Relaxed structures from a DFT study of atomic N adsorbed on Mo/N-terminated β-Mo2N(001)

They can include metastable forms and reference structures, such as a clean host or a free molecule. Learned potentials proposed many of the starting structures, and made any amorphous part.

A slab (Mo72N37), relaxed in rev-vdW-DF2 with the first 72 atoms held:
109
Lattice="12.0037 0 0 -3.0009 9.0027 0 0 0 25" pbc="T T F"
Mo 1.511 1.5 6
Mo 7.512 1.5 6
Mo -1.49 4.501 6
Mo 4.511 4.501 6
Mo 1.51 7.502 6
Mo 7.512 7.502 6
N 0.01 0 6.094
N 6.012 0 6.094
N 3.011 3.001 6.094
N 9.013 3.001 6.094
N 0.01 6.002 6.094
N 6.012 6.002 6.094
Mo 4.511 1.5 6.188
Mo 10.513 1.5 6.188
Mo 1.511 4.501 6.188
Mo 7.512 4.501 6.188
Mo -1.49 7.502 6.188
Mo 4.511 7.502 6.188
Mo 3.011 0 7.997
Mo 9.013 0 7.997
Mo 0.01 3.001 7.997
Mo 6.012 3.001 7.997
Mo 3.011 6.002 7.997
Mo 9.013 6.002 7.997
N 1.511 1.5 8.091
N 7.512 1.5 8.091
N -1.49 4.501 8.091
N 4.511 4.501 8.091
N 1.51 7.502 8.091
N 7.512 7.502 8.091
Mo 0.01 0 8.185
Mo 6.012 0 8.185
Mo 3.011 3.001 8.185
Mo 9.013 3.001 8.185
Mo 0.01 6.002 8.185
Mo 6.012 6.002 8.185
Mo 4.511 1.5 9.993
Mo 10.513 1.5 9.993
Mo 1.511 4.501 9.993
Mo 7.512 4.501 9.993
Mo -1.49 7.502 9.993
Mo 4.511 7.502 9.993
N 3.011 0 10.088
N 9.013 0 10.088
N 0.01 3.001 10.088
N 6.012 3.001 10.088
N 3.011 6.002 10.088
N 9.013 6.002 10.088
Mo 1.511 1.5 10.182
Mo 7.512 1.5 10.182
Mo -1.49 4.501 10.182
Mo 4.511 4.501 10.182
Mo 1.51 7.502 10.182
Mo 7.512 7.502 10.182
Mo 0.01 0 11.99
Mo 6.012 0 11.99
Mo 3.011 3.001 11.99
Mo 9.013 3.001 11.99
Mo 0.01 6.002 11.99
Mo 6.012 6.002 11.99
N 4.511 1.5 12.084
N 10.513 1.5 12.084
N 1.511 4.501 12.084
N 7.512 4.501 12.084
N -1.49 7.502 12.084
N 4.511 7.502 12.084
Mo 3.011 0 12.178
Mo 9.013 0 12.178
Mo 0.01 3.001 12.178
Mo 6.012 3.001 12.178
Mo 3.011 6.002 12.178
Mo 9.013 6.002 12.178
N 6.012 0.009 14.06
N 3.012 2.994 14.06
N 8.997 3.015 14.068
N 0.022 5.982 14.056
N 6 6.023 14.056
N -2.975 8.99 14.067
Mo 1.506 1.497 14.175
Mo 7.517 1.505 14.176
Mo 10.514 1.502 14.155
Mo -1.483 4.482 14.171
Mo 1.557 4.536 14.248
Mo 4.5 4.51 14.155
Mo 1.521 7.496 14.155
Mo 4.468 7.472 14.248
Mo 7.505 7.524 14.171
Mo 4.511 1.501 14.279
Mo 7.507 4.527 14.255
Mo -1.483 7.48 14.255
Mo 6.027 3.029 15.995
Mo 3.012 6.003 15.99
Mo 9.014 6.004 15.998
Mo -0.004 8.978 15.996
Mo 9.114 0.115 16.087
Mo 11.883 0.123 16.078
Mo -0.091 2.889 16.087
Mo 9.143 2.882 16.078
Mo 3.016 3.016 16.06
Mo 0.019 6.005 16.051
Mo 6.006 6 16.052
Mo 3.007 8.99 16.06
N 1.576 1.487 16.32
N 7.447 1.517 16.321
N 4.501 4.519 16.342
N -1.486 4.555 16.324
N 1.523 7.488 16.342
N 7.508 7.453 16.324
N 10.514 1.502 16.936

A slab (Mo72N37), relaxed in rev-vdW-DF2 with the first 72 atoms held:
109
Lattice="12.0037 0 0 -3.0009 9.0027 0 0 0 25" pbc="T T F"
Mo 1.511 1.5 6
Mo 7.512 1.5 6
Mo -1.49 4.501 6
Mo 4.511 4.501 6
Mo 1.51 7.502 6
Mo 7.512 7.502 6
N 0.01 0 6.094
N 6.012 0 6.094
N 3.011 3.001 6.094
N 9.013 3.001 6.094
N 0.01 6.002 6.094
N 6.012 6.002 6.094
Mo 4.511 1.5 6.188
Mo 10.513 1.5 6.188
Mo 1.511 4.501 6.188
Mo 7.512 4.501 6.188
Mo -1.49 7.502 6.188
Mo 4.511 7.502 6.188
Mo 3.011 0 7.997
Mo 9.013 0 7.997
Mo 0.01 3.001 7.997
Mo 6.012 3.001 7.997
Mo 3.011 6.002 7.997
Mo 9.013 6.002 7.997
N 1.511 1.5 8.091
N 7.512 1.5 8.091
N -1.49 4.501 8.091
N 4.511 4.501 8.091
N 1.51 7.502 8.091
N 7.512 7.502 8.091
Mo 0.01 0 8.185
Mo 6.012 0 8.185
Mo 3.011 3.001 8.185
Mo 9.013 3.001 8.185
Mo 0.01 6.002 8.185
Mo 6.012 6.002 8.185
Mo 4.511 1.5 9.993
Mo 10.513 1.5 9.993
Mo 1.511 4.501 9.993
Mo 7.512 4.501 9.993
Mo -1.49 7.502 9.993
Mo 4.511 7.502 9.993
N 3.011 0 10.088
N 9.013 0 10.088
N 0.01 3.001 10.088
N 6.012 3.001 10.088
N 3.011 6.002 10.088
N 9.013 6.002 10.088
Mo 1.511 1.5 10.182
Mo 7.512 1.5 10.182
Mo -1.49 4.501 10.182
Mo 4.511 4.501 10.182
Mo 1.51 7.502 10.182
Mo 7.512 7.502 10.182
Mo 0.01 0 11.99
Mo 6.012 0 11.99
Mo 3.011 3.001 11.99
Mo 9.013 3.001 11.99
Mo 0.01 6.002 11.99
Mo 6.012 6.002 11.99
N 4.511 1.5 12.084
N 10.513 1.5 12.084
N 1.511 4.501 12.084
N 7.512 4.501 12.084
N -1.49 7.502 12.084
N 4.511 7.502 12.084
Mo 3.011 0 12.178
Mo 9.013 0 12.178
Mo 0.01 3.001 12.178
Mo 6.012 3.001 12.178
Mo 3.011 6.002 12.178
Mo 9.013 6.002 12.178
N 11.998 0.013 14.067
N 3.023 2.979 14.056
N 9.001 3.022 14.056
N 0.026 5.989 14.067
N 6.012 6.009 14.06
N 3.011 8.995 14.06
Mo 1.516 1.48 14.171
Mo 4.559 1.535 14.248
Mo 7.501 1.509 14.154
Mo -1.498 4.523 14.171
Mo 4.523 4.493 14.154
Mo 7.466 4.468 14.248
Mo -1.49 7.503 14.156
Mo 1.505 7.5 14.175
Mo 7.517 7.505 14.175
Mo 10.508 1.526 14.254
Mo 1.516 4.476 14.255
Mo 4.512 7.503 14.278
Mo 9.028 0.028 15.994
Mo 0.01 3.001 15.999
Mo 6.011 3 15.99
Mo 2.995 5.974 15.994
Mo 6.016 0.014 16.06
Mo 3.019 3.002 16.052
Mo 9.005 3 16.052
Mo 6.008 5.987 16.06
Mo -0.12 6.123 16.077
Mo 9.114 6.115 16.088
Mo -2.861 8.883 16.077
Mo -0.091 8.89 16.087
N 7.502 1.517 16.341
N 1.514 1.552 16.324
N 4.522 4.485 16.342
N 10.51 4.451 16.324
N 1.576 7.488 16.32
N 7.447 7.517 16.32
N -1.49 7.503 16.934

A slab (Mo72N37), relaxed in rev-vdW-DF2 with the first 72 atoms held:
109
Lattice="12.0037 0 0 -3.0009 9.0027 0 0 0 25" pbc="T T F"
Mo 1.511 1.5 6
Mo 7.512 1.5 6
Mo -1.49 4.501 6
Mo 4.511 4.501 6
Mo 1.51 7.502 6
Mo 7.512 7.502 6
N 0.01 0 6.094
N 6.012 0 6.094
N 3.011 3.001 6.094
N 9.013 3.001 6.094
N 0.01 6.002 6.094
N 6.012 6.002 6.094
Mo 4.511 1.5 6.188
Mo 10.513 1.5 6.188
Mo 1.511 4.501 6.188
Mo 7.512 4.501 6.188
Mo -1.49 7.502 6.188
Mo 4.511 7.502 6.188
Mo 3.011 0 7.997
Mo 9.013 0 7.997
Mo 0.01 3.001 7.997
Mo 6.012 3.001 7.997
Mo 3.011 6.002 7.997
Mo 9.013 6.002 7.997
N 1.511 1.5 8.091
N 7.512 1.5 8.091
N -1.49 4.501 8.091
N 4.511 4.501 8.091
N 1.51 7.502 8.091
N 7.512 7.502 8.091
Mo 0.01 0 8.185
Mo 6.012 0 8.185
Mo 3.011 3.001 8.185
Mo 9.013 3.001 8.185
Mo 0.01 6.002 8.185
Mo 6.012 6.002 8.185
Mo 4.511 1.5 9.993
Mo 10.513 1.5 9.993
Mo 1.511 4.501 9.993
Mo 7.512 4.501 9.993
Mo -1.49 7.502 9.993
Mo 4.511 7.502 9.993
N 3.011 0 10.088
N 9.013 0 10.088
N 0.01 3.001 10.088
N 6.012 3.001 10.088
N 3.011 6.002 10.088
N 9.013 6.002 10.088
Mo 1.511 1.5 10.182
Mo 7.512 1.5 10.182
Mo -1.49 4.501 10.182
Mo 4.511 4.501 10.182
Mo 1.51 7.502 10.182
Mo 7.512 7.502 10.182
Mo 0.01 0 11.99
Mo 6.012 0 11.99
Mo 3.011 3.001 11.99
Mo 9.013 3.001 11.99
Mo 0.01 6.002 11.99
Mo 6.012 6.002 11.99
N 4.511 1.5 12.084
N 10.513 1.5 12.084
N 1.511 4.501 12.084
N 7.512 4.501 12.084
N -1.49 7.502 12.084
N 4.511 7.502 12.084
Mo 3.011 0 12.178
Mo 9.013 0 12.178
Mo 0.01 3.001 12.178
Mo 6.012 3.001 12.178
Mo 3.011 6.002 12.178
Mo 9.013 6.002 12.178
N 5.996 0.013 14.067
N 2.999 3.022 14.056
N 9.024 2.98 14.056
N 0.01 6.01 14.06
N 6.027 5.989 14.066
N -2.991 8.995 14.06
Mo 1.499 1.509 14.154
Mo 7.521 1.478 14.171
Mo 10.558 1.534 14.248
Mo -1.478 4.492 14.153
Mo 1.464 4.469 14.248
Mo 4.503 4.524 14.171
Mo 1.515 7.506 14.176
Mo 4.511 7.503 14.155
Mo 7.507 7.5 14.175
Mo 4.504 1.524 14.255
Mo 7.517 4.478 14.255
Mo -1.49 7.504 14.278
Mo 3.025 0.028 15.995
Mo 0.008 3.002 15.99
Mo 6.01 3.001 15.997
Mo 8.997 5.977 15.994
Mo 0.014 0.015 16.06
Mo 3.003 3 16.052
Mo 9.018 3.005 16.051
Mo 0.003 5.991 16.06
Mo 3.113 6.117 16.089
Mo 5.881 6.124 16.077
Mo 3.138 8.883 16.078
Mo 5.909 8.889 16.089
N 1.498 1.518 16.342
N 7.514 1.553 16.324
N -1.481 4.487 16.34
N 4.507 4.451 16.324
N 1.443 7.518 16.322
N 7.577 7.488 16.32
N 4.509 7.504 16.937

A slab (Mo72N37), relaxed in rev-vdW-DF2 with the first 72 atoms held:
109
Lattice="12.0037 0 0 -3.0009 9.0027 0 0 0 25" pbc="T T F"
Mo 1.511 1.5 6
Mo 7.512 1.5 6
Mo -1.49 4.501 6
Mo 4.511 4.501 6
Mo 1.51 7.502 6
Mo 7.512 7.502 6
N 0.01 0 6.094
N 6.012 0 6.094
N 3.011 3.001 6.094
N 9.013 3.001 6.094
N 0.01 6.002 6.094
N 6.012 6.002 6.094
Mo 4.511 1.5 6.188
Mo 10.513 1.5 6.188
Mo 1.511 4.501 6.188
Mo 7.512 4.501 6.188
Mo -1.49 7.502 6.188
Mo 4.511 7.502 6.188
Mo 3.011 0 7.997
Mo 9.013 0 7.997
Mo 0.01 3.001 7.997
Mo 6.012 3.001 7.997
Mo 3.011 6.002 7.997
Mo 9.013 6.002 7.997
N 1.511 1.5 8.091
N 7.512 1.5 8.091
N -1.49 4.501 8.091
N 4.511 4.501 8.091
N 1.51 7.502 8.091
N 7.512 7.502 8.091
Mo 0.01 0 8.185
Mo 6.012 0 8.185
Mo 3.011 3.001 8.185
Mo 9.013 3.001 8.185
Mo 0.01 6.002 8.185
Mo 6.012 6.002 8.185
Mo 4.511 1.5 9.993
Mo 10.513 1.5 9.993
Mo 1.511 4.501 9.993
Mo 7.512 4.501 9.993
Mo -1.49 7.502 9.993
Mo 4.511 7.502 9.993
N 3.011 0 10.088
N 9.013 0 10.088
N 0.01 3.001 10.088
N 6.012 3.001 10.088
N 3.011 6.002 10.088
N 9.013 6.002 10.088
Mo 1.511 1.5 10.182
Mo 7.512 1.5 10.182
Mo -1.49 4.501 10.182
Mo 4.511 4.501 10.182
Mo 1.51 7.502 10.182
Mo 7.512 7.502 10.182
Mo 0.01 0 11.99
Mo 6.012 0 11.99
Mo 3.011 3.001 11.99
Mo 9.013 3.001 11.99
Mo 0.01 6.002 11.99
Mo 6.012 6.002 11.99
N 4.511 1.5 12.084
N 10.513 1.5 12.084
N 1.511 4.501 12.084
N 7.512 4.501 12.084
N -1.49 7.502 12.084
N 4.511 7.502 12.084
Mo 3.011 0 12.178
Mo 9.013 0 12.178
Mo 0.01 3.001 12.178
Mo 6.012 3.001 12.178
Mo 3.011 6.002 12.178
Mo 9.013 6.002 12.178
Mo 7.508 1.499 14.031
Mo -1.485 4.502 14.032
N 0.024 6.007 14.047
N 2.997 8.998 14.047
N 3.012 3.001 14.062
N 9.013 3.001 14.073
N 6.009 6.005 14.062
N -2.985 8.997 14.062
Mo 1.507 1.504 14.169
Mo 4.521 4.493 14.171
Mo 1.512 7.501 14.174
Mo 7.516 7.499 14.176
Mo 4.516 1.511 14.26
Mo 10.491 1.524 14.27
Mo 1.503 4.492 14.257
Mo 7.534 4.478 14.284
Mo -1.502 7.497 14.262
Mo 4.523 7.508 14.26
Mo 3.003 0.009 15.97
Mo 8.998 0.015 15.95
Mo 11.997 0.005 16.049
Mo -0.001 3.015 15.957
Mo 6.016 2.984 15.961
Mo 0.042 6.041 16.047
Mo 3.02 5.991 15.97
Mo 6.017 6.014 16.049
Mo 9.032 5.993 15.955
Mo 2.977 8.966 16.048
N 7.49 1.473 16.144
Mo 3.002 3.004 16.054
N -1.463 4.523 16.144
N 1.503 1.502 16.331
N 4.518 4.498 16.33
N 7.514 7.504 16.341
N 1.511 7.501 16.352
Mo 8.972 3.041 16.537
N 8.874 3.138 18.201
